Relaxed structures from a DFT study of the fcc Ir(111) / 11 atomic planes of Ta-terminated rock-salt TaN(111) / fcc Ir(111) junction

They can include metastable forms and reference structures, such as a clean host or a free molecule. Learned potentials proposed many of the starting structures, and made any amorphous part.

The stack (Ir40N15Ta18), relaxed in r2SCAN under constraints:
73
Lattice="5.4199 0 0 -2.71 4.6938 0 0 0 48" pbc="T T F"
Ir 0 1.565 6.5
Ir 2.71 1.565 6.5
Ir -1.355 3.912 6.5
Ir 1.355 3.912 6.5
Ir 1.355 0.782 8.724
Ir 4.065 0.782 8.724
Ir 0 3.129 8.724
Ir 2.71 3.129 8.724
Ir 0.005 0.009 10.922
Ir 1.354 2.345 10.927
Ir 4.054 2.347 10.922
Ir 0.005 4.682 10.921
Ir 2.694 1.527 13.145
Ir -0.022 1.596 13.141
Ir 1.391 3.911 13.138
Ir -1.356 3.913 13.152
Ir 1.282 0.774 15.417
Ir 2.752 3.061 15.382
Ir 0.031 3.205 15.423
Ir 4.067 0.773 15.514
Ta -0.406 2.225 17.645
Ta 2.244 3.932 17.648
Ta 2.35 0.716 17.663
N -1.344 3.826 18.722
N 1.432 2.293 18.915
N 4.096 0.829 19.082
Ta 0.4 3.878 20.076
Ta 0.569 0.619 20.182
Ta 3.264 2.474 20.266
N 2.321 0.805 21.403
N -0.237 2.259 21.405
N 2.106 4.016 21.496
Ta -1.353 3.841 22.578
Ta 3.984 0.99 22.741
Ta 1.501 2.371 22.809
N 0.458 0.739 23.782
N 0.509 4.016 23.977
N 3.263 2.606 24.157
Ta 2.214 0.976 25.142
Ta -0.269 2.343 25.205
Ta 2.369 4.197 25.358
N 3.954 1.083 26.521
N 1.431 2.519 26.536
N -1.098 4.024 26.469
Ta 0.454 0.871 27.686
Ta 3.177 2.695 27.796
Ta 0.673 4.142 27.823
N 2.299 1.01 28.876
N -0.346 2.537 29.011
N 2.382 4.179 29.233
Ta 4.091 1.031 30.294
Ta 1.492 2.533 30.291
Ta -1.19 4.176 30.304
Ir 2.329 1.016 32.435
Ir -1.791 3.295 32.531
Ir 0.936 3.432 32.533
Ir -0.309 1.011 32.555
Ir 0.994 1.833 34.802
Ir 3.698 1.769 34.806
Ir -0.422 4.15 34.808
Ir 2.324 4.149 34.794
Ir 0.964 0.246 37.024
Ir 3.675 0.226 37.024
Ir -0.384 2.582 37.019
Ir 2.338 2.583 37.025
Ir -0.384 1.019 39.222
Ir 2.326 1.019 39.222
Ir -1.739 3.366 39.222
Ir 0.971 3.366 39.222
Ir 0.971 1.801 41.446
Ir 3.681 1.801 41.446
Ir -0.384 4.148 41.446
Ir 2.326 4.148 41.446

The stack (Ir40N15Ta18), relaxed in r2SCAN under constraints:
73
Lattice="5.4199 0 0 -2.71 4.6938 0 0 0 48" pbc="T T F"
Ir 0 1.565 6.5
Ir 2.71 1.565 6.5
Ir -1.355 3.912 6.5
Ir 1.355 3.912 6.5
Ir 1.355 0.782 8.724
Ir 4.065 0.782 8.724
Ir 0 3.129 8.724
Ir 2.71 3.129 8.724
Ir 0.005 0.01 10.923
Ir 1.355 2.346 10.927
Ir 4.053 2.348 10.922
Ir 0.005 4.682 10.921
Ir 2.694 1.527 13.143
Ir -0.02 1.598 13.14
Ir 1.392 3.913 13.143
Ir -1.358 3.911 13.152
Ir 1.276 0.774 15.417
Ir 2.752 3.063 15.398
Ir 0.033 3.206 15.41
Ir 4.071 0.778 15.513
Ta -0.423 2.255 17.647
Ta 2.342 0.77 17.652
Ta 2.247 3.957 17.657
N -1.331 3.864 18.72
N 1.418 2.354 18.938
N 4.043 0.804 19.072
Ta 0.522 0.666 20.112
Ta 0.323 3.895 20.181
Ta 3.262 2.486 20.257
N 2.307 0.826 21.399
N 2.118 4.028 21.44
N -0.253 2.236 21.488
Ta -1.364 3.861 22.585
Ta 4.031 0.914 22.796
Ta 1.607 2.353 22.762
N 0.456 3.884 23.79
N 0.53 0.845 23.972
N 3.378 2.551 24.162
Ta 2.463 0.832 25.131
Ta 2.198 4.038 25.225
Ta -0.211 2.558 25.359
N 4.234 0.9 26.536
N -1.351 4.153 26.452
N 1.712 2.373 26.559
Ta 0.566 3.932 27.683
Ta 3.537 2.492 27.786
Ta 0.619 1.02 27.86
N 2.409 4.034 28.866
N 2.509 0.915 29.035
N -0.193 2.554 29.234
Ta 4.342 0.906 30.287
Ta 1.655 2.544 30.305
Ta -1.205 4.09 30.305
Ir 2.45 4.08 32.437
Ir 1.04 1.666 32.528
Ir 3.768 1.799 32.535
Ir -0.189 4.074 32.566
Ir 1.109 0.139 34.812
Ir 3.823 0.203 34.805
Ir -0.265 2.517 34.797
Ir 2.409 2.521 34.81
Ir -0.252 0.954 37.03
Ir 2.447 0.953 37.023
Ir -1.624 3.29 37.029
Ir 1.085 3.31 37.028
Ir 1.094 1.736 39.227
Ir 3.804 1.736 39.227
Ir -0.261 4.083 39.227
Ir 2.449 4.083 39.227
Ir 1.094 0.171 41.451
Ir 3.804 0.171 41.451
Ir -0.261 2.518 41.451
Ir 2.449 2.518 41.451

The stack (Ir40N15Ta18), relaxed in r2SCAN under constraints:
73
Lattice="5.4199 0 0 -2.71 4.6938 0 0 0 48" pbc="T T F"
Ir 0 1.565 6.5
Ir 2.71 1.565 6.5
Ir -1.355 3.912 6.5
Ir 1.355 3.912 6.5
Ir 1.355 0.782 8.724
Ir 4.065 0.782 8.724
Ir 0 3.129 8.724
Ir 2.71 3.129 8.724
Ir 0.005 0.011 10.922
Ir 1.355 2.347 10.927
Ir 4.054 2.349 10.922
Ir 0.005 4.684 10.921
Ir 2.695 1.53 13.144
Ir -0.021 1.598 13.141
Ir 1.393 3.913 13.139
Ir -1.354 3.915 13.152
Ir 1.284 0.777 15.415
Ir 2.754 3.065 15.384
Ir 0.034 3.208 15.425
Ir 4.07 0.777 15.514
Ta -0.409 2.231 17.648
Ta 2.24 3.936 17.646
Ta 2.348 0.723 17.661
N -1.349 3.833 18.72
N 1.432 2.299 18.915
N 4.097 0.829 19.082
Ta 0.396 3.881 20.076
Ta 0.574 0.624 20.18
Ta 3.267 2.475 20.265
N 2.323 0.807 21.405
N -0.235 2.265 21.409
N 2.109 4.019 21.492
Ta -1.356 3.846 22.583
Ta 3.988 0.994 22.738
Ta 1.506 2.373 22.808
N 0.463 0.743 23.786
N 0.51 4.014 23.971
N 3.267 2.611 24.157
Ta 2.232 0.974 25.127
Ta -0.263 2.347 25.21
Ta 2.372 4.202 25.361
N -1.096 4.021 26.445
N 3.957 1.083 26.543
N 1.408 2.546 26.532
Ta 0.461 0.878 27.671
Ta 3.149 2.725 27.767
Ta 0.606 4.163 27.868
N -0.374 2.516 28.858
N 2.289 1.056 29.038
N 2.359 4.221 29.214
Ta 4.133 1.123 30.292
Ta 1.369 2.642 30.28
Ta -1.233 4.107 30.295
Ir -0.347 2.574 32.426
Ir 3.675 0.153 32.515
Ir 2.442 2.557 32.524
Ir 0.977 0.291 32.564
Ir -0.391 1.01 34.797
Ir 2.361 1.007 34.802
Ir 1.022 3.317 34.804
Ir -1.688 3.386 34.797
Ir 1 1.779 37.022
Ir 3.708 1.8 37.022
Ir -0.34 4.136 37.021
Ir 2.36 4.137 37.017
Ir 1.004 0.225 39.219
Ir 3.714 0.225 39.219
Ir -0.351 2.572 39.219
Ir 2.359 2.572 39.219
Ir -0.351 1.007 41.443
Ir 2.359 1.007 41.443
Ir -1.706 3.354 41.443
Ir 1.004 3.354 41.443

The stack (Ir40N15Ta18), relaxed in r2SCAN under constraints:
73
Lattice="5.4199 0 0 -2.71 4.6938 0 0 0 48" pbc="T T F"
Ir 0 1.565 6.5
Ir 2.71 1.565 6.5
Ir -1.355 3.912 6.5
Ir 1.355 3.912 6.5
Ir 1.355 0.782 8.724
Ir 4.065 0.782 8.724
Ir 0 3.129 8.724
Ir 2.71 3.129 8.724
Ir 0.009 0 10.917
Ir 2.712 0 10.916
Ir 4.064 2.338 10.917
Ir 1.351 2.353 10.918
Ir 2.663 1.552 13.141
Ir -1.323 3.874 13.136
Ir 1.374 3.958 13.139
Ir 0.007 1.566 13.152
Ir 0.082 0.009 15.434
Ir 4.033 2.283 15.391
Ir 1.318 2.41 15.435
Ir 0 4.692 15.534
Ta -0.89 3.157 17.644
Ta 1.809 1.464 17.667
Ta 1.737 4.61 17.654
N -0.058 1.526 18.728
N 2.714 3.044 18.928
N 0.052 4.682 19.087
Ta 0.844 0.04 20.096
Ta 0.83 2.944 20.186
Ta 3.778 1.53 20.273
N 1.864 1.526 21.413
N 1.847 4.456 21.418
N -0.886 3.302 21.496
Ta -0.055 1.521 22.59
Ta 2.855 0.166 22.737
Ta 2.809 3.01 22.823
N 0.869 3.101 23.795
N -1.674 4.693 23.984
N 3.886 1.58 24.163
Ta 1.954 1.693 25.151
Ta 1.914 4.516 25.212
Ta -0.606 3.152 25.37
N 2.92 0.222 26.515
N 0.237 1.379 26.479
N 2.896 3.13 26.554
Ta 0.982 3.151 27.696
Ta 3.926 1.698 27.795
Ta -1.487 4.597 27.829
N 2.029 1.621 28.887
N 2.028 4.674 29.017
N -0.618 3.126 29.237
Ta 2.937 0.067 30.306
Ta 0.308 1.529 30.316
Ta 2.934 3.083 30.304
Ir 2.047 1.594 32.431
Ir -0.748 1.607 32.536
Ir -1.98 4.011 32.533
Ir 0.724 3.881 32.559
Ir 3.373 0.778 34.824
Ir 0.675 0.863 34.825
Ir 2.098 3.149 34.821
Ir -0.664 3.164 34.811
Ir -0.671 1.599 37.045
Ir 2.048 1.594 37.046
Ir 0.696 3.935 37.045
Ir -2.013 3.95 37.044
Ir 2.045 0.032 39.238
Ir 4.755 0.032 39.238
Ir 0.69 2.379 39.238
Ir 3.4 2.379 39.238
Ir 0.69 0.814 41.461
Ir 3.4 0.814 41.461
Ir -0.665 3.161 41.461
Ir 2.045 3.161 41.461

One of the parted halves (Ir20N15Ta18), relaxed in r2SCAN with the first 8 atoms held:
53
Lattice="5.4199 0 0 -2.71 4.6938 0 0 0 48" pbc="T T F"
Ir 0 1.565 6.5
Ir 2.71 1.565 6.5
Ir -1.355 3.912 6.5
Ir 1.355 3.912 6.5
Ir 1.355 0.782 8.724
Ir 4.065 0.782 8.724
Ir 0 3.129 8.724
Ir 2.71 3.129 8.724
Ir 0.006 0.009 10.923
Ir 1.356 2.346 10.927
Ir 4.054 2.347 10.921
Ir 0.006 4.681 10.921
Ir 2.694 1.526 13.142
Ir -0.02 1.597 13.14
Ir 1.393 3.912 13.143
Ir -1.357 3.91 13.151
Ir 1.277 0.773 15.414
Ir 2.755 3.064 15.397
Ir 0.035 3.205 15.409
Ir 4.071 0.779 15.511
Ta -0.434 2.261 17.649
Ta 2.238 3.962 17.65
Ta 2.333 0.775 17.653
N -1.345 3.866 18.724
N 1.417 2.367 18.934
N 4.031 0.8 19.071
Ta 0.517 0.685 20.096
Ta 0.314 3.893 20.186
Ta 3.259 2.485 20.264
N 2.29 0.826 21.403
N 2.114 4.026 21.427
N -0.248 2.239 21.492
Ta -1.377 3.855 22.588
Ta 4.026 0.917 22.776
Ta 1.597 2.357 22.778
N 0.446 3.905 23.771
N 0.535 0.825 23.968
N 3.413 2.517 24.162
Ta 2.485 0.821 25.156
Ta 2.224 4.004 25.195
Ta -0.147 2.555 25.337
N -1.329 4.076 26.378
N 4.334 0.902 26.558
N 1.723 2.334 26.611
Ta 0.591 3.928 27.677
Ta 3.573 2.498 27.836
Ta 0.784 0.806 27.92
N 2.363 3.957 28.917
N 2.674 0.921 28.982
N -0.013 2.368 29.115
Ta -1.009 3.971 30.109
Ta 4.447 0.814 30.243
Ta 1.784 2.409 30.264

One of the parted halves (Ir20), relaxed in r2SCAN with the first 8 atoms held:
20
Lattice="5.4199 0 0 -2.71 4.6938 0 0 0 48" pbc="T T F"
Ir 1.094 1.736 39.227
Ir 3.804 1.736 39.227
Ir -0.261 4.083 39.227
Ir 2.449 4.083 39.227
Ir 1.094 0.171 41.451
Ir 3.804 0.171 41.451
Ir -0.261 2.518 41.451
Ir 2.449 2.518 41.451
Ir 1.1 1.739 32.615
Ir 3.809 1.739 32.614
Ir -0.256 4.086 32.614
Ir 2.454 4.086 32.614
Ir 1.101 0.175 34.791
Ir 3.811 0.175 34.791
Ir -0.254 2.522 34.791
Ir 2.456 2.522 34.791
Ir -0.258 0.956 37.013
Ir 2.452 0.956 37.013
Ir -1.613 3.303 37.013
Ir 1.097 3.302 37.013
